Relaxed structures from a DFT study of Cu (Fm-3m); in biaxial tension in (111)

They can include metastable forms, forms that only their symmetry keeps from distorting, and reference structures, such as a clean host or a free molecule. Many lattices were held, and may come from another functional.

The crystal (Cu), relaxed in r2SCAN with its biaxial tensile strain held at 0.8% and its other strains free:
{"group": "R-3m", "cell": {"a": 2.547, "c": 6.154}, "sites": [["Cu", "3a", 0, 0, 0]]}

The crystal (Cu), relaxed in r2SCAN with its biaxial tensile strain held at 2% and its other strains free:
{"group": "R-3m", "cell": {"a": 2.577, "c": 6.101}, "sites": [["Cu", "3a", 0, 0, 0]]}

The crystal (Cu), relaxed in r2SCAN with its biaxial tensile strain held at 4% and its other strains free:
{"group": "R-3m", "cell": {"a": 2.628, "c": 6.011}, "sites": [["Cu", "3a", 0, 0, 0]]}

The crystal (Cu), relaxed in r2SCAN with its biaxial tensile strain held at 6% and its other strains free:
{"group": "R-3m", "cell": {"a": 2.678, "c": 5.914}, "sites": [["Cu", "3a", 0, 0, 0]]}

The crystal (Cu), relaxed in r2SCAN with its biaxial tensile strain held at 8% and its other strains free:
{"group": "R-3m", "cell": {"a": 2.729, "c": 5.817}, "sites": [["Cu", "3a", 0, 0, 0]]}

The crystal (Cu), relaxed in r2SCAN with its biaxial tensile strain held at 10% and its other strains free:
{"group": "R-3m", "cell": {"a": 2.779, "c": 5.718}, "sites": [["Cu", "3a", 0, 0, 0]]}

The crystal (Cu), relaxed in r2SCAN with its biaxial tensile strain held at 12% and its other strains free:
{"group": "R-3m", "cell": {"a": 2.83, "c": 5.617}, "sites": [["Cu", "3a", 0, 0, 0]]}

The crystal (Cu), relaxed in r2SCAN with its biaxial tensile strain held at 16% and its other strains free:
{"group": "R-3m", "cell": {"a": 2.931, "c": 5.392}, "sites": [["Cu", "3a", 0, 0, 0]]}

The crystal (Cu), relaxed in r2SCAN with its biaxial tensile strain held at 18% and its other strains free:
{"group": "R-3m", "cell": {"a": 2.982, "c": 5.27}, "sites": [["Cu", "3a", 0, 0, 0]]}

The crystal (Cu), relaxed in r2SCAN with its biaxial tensile strain held at 14% and its other strains free:
{"group": "R-3m", "cell": {"a": 2.88, "c": 5.505}, "sites": [["Cu", "3a", 0, 0, 0]]}

The crystal (Cu), relaxed in PBEsol with its biaxial tensile strain held at 0.8% and its other strains free:
{"group": "R-3m", "cell": {"a": 2.54, "c": 6.136}, "sites": [["Cu", "3a", 0, 0, 0]]}

The crystal (Cu), relaxed in PBEsol with its biaxial tensile strain held at 2% and its other strains free:
{"group": "R-3m", "cell": {"a": 2.57, "c": 6.081}, "sites": [["Cu", "3a", 0, 0, 0]]}

The crystal (Cu), relaxed in PBEsol with its biaxial tensile strain held at 4% and its other strains free:
{"group": "R-3m", "cell": {"a": 2.62, "c": 5.99}, "sites": [["Cu", "3a", 0, 0, 0]]}

The crystal (Cu), relaxed in PBEsol with its biaxial tensile strain held at 6% and its other strains free:
{"group": "R-3m", "cell": {"a": 2.671, "c": 5.892}, "sites": [["Cu", "3a", 0, 0, 0]]}

The crystal (Cu), relaxed in PBEsol with its biaxial tensile strain held at 8% and its other strains free:
{"group": "R-3m", "cell": {"a": 2.721, "c": 5.795}, "sites": [["Cu", "3a", 0, 0, 0]]}

The crystal (Cu), relaxed in PBEsol with its biaxial tensile strain held at 10% and its other strains free:
{"group": "R-3m", "cell": {"a": 2.772, "c": 5.696}, "sites": [["Cu", "3a", 0, 0, 0]]}

The crystal (Cu), relaxed in PBEsol with its biaxial tensile strain held at 12% and its other strains free:
{"group": "R-3m", "cell": {"a": 2.822, "c": 5.595}, "sites": [["Cu", "3a", 0, 0, 0]]}

The crystal (Cu), relaxed in PBEsol with its biaxial tensile strain held at 16% and its other strains free:
{"group": "R-3m", "cell": {"a": 2.923, "c": 5.377}, "sites": [["Cu", "3a", 0, 0, 0]]}

The crystal (Cu), relaxed in PBEsol with its biaxial tensile strain held at 18% and its other strains free:
{"group": "R-3m", "cell": {"a": 2.973, "c": 5.257}, "sites": [["Cu", "3a", 0, 0, 0]]}

The crystal (Cu), relaxed in PBEsol with its biaxial tensile strain held at 14% and its other strains free:
{"group": "R-3m", "cell": {"a": 2.872, "c": 5.487}, "sites": [["Cu", "3a", 0, 0, 0]]}

The crystal (Cu), relaxed in RPBE with its biaxial tensile strain held at 0.8% and its other strains free:
{"group": "R-3m", "cell": {"a": 2.618, "c": 6.327}, "sites": [["Cu", "3a", 0, 0, 0]]}

The crystal (Cu), relaxed in RPBE with its biaxial tensile strain held at 2% and its other strains free:
{"group": "R-3m", "cell": {"a": 2.649, "c": 6.274}, "sites": [["Cu", "3a", 0, 0, 0]]}

The crystal (Cu), relaxed in RPBE with its biaxial tensile strain held at 4% and its other strains free:
{"group": "R-3m", "cell": {"a": 2.701, "c": 6.182}, "sites": [["Cu", "3a", 0, 0, 0]]}

The crystal (Cu), relaxed in RPBE with its biaxial tensile strain held at 6% and its other strains free:
{"group": "R-3m", "cell": {"a": 2.753, "c": 6.087}, "sites": [["Cu", "3a", 0, 0, 0]]}

The crystal (Cu), relaxed in RPBE with its biaxial tensile strain held at 8% and its other strains free:
{"group": "R-3m", "cell": {"a": 2.805, "c": 5.991}, "sites": [["Cu", "3a", 0, 0, 0]]}

The crystal (Cu), relaxed in RPBE with its biaxial tensile strain held at 10% and its other strains free:
{"group": "R-3m", "cell": {"a": 2.857, "c": 5.893}, "sites": [["Cu", "3a", 0, 0, 0]]}

The crystal (Cu), relaxed in RPBE with its biaxial tensile strain held at 12% and its other strains free:
{"group": "R-3m", "cell": {"a": 2.909, "c": 5.793}, "sites": [["Cu", "3a", 0, 0, 0]]}

The crystal (Cu), relaxed in RPBE with its biaxial tensile strain held at 16% and its other strains free:
{"group": "R-3m", "cell": {"a": 3.013, "c": 5.57}, "sites": [["Cu", "3a", 0, 0, 0]]}

The crystal (Cu), relaxed in RPBE with its biaxial tensile strain held at 18% and its other strains free:
{"group": "R-3m", "cell": {"a": 3.065, "c": 5.452}, "sites": [["Cu", "3a", 0, 0, 0]]}

The crystal (Cu), relaxed in RPBE with its biaxial tensile strain held at 14% and its other strains free:
{"group": "R-3m", "cell": {"a": 2.961, "c": 5.684}, "sites": [["Cu", "3a", 0, 0, 0]]}
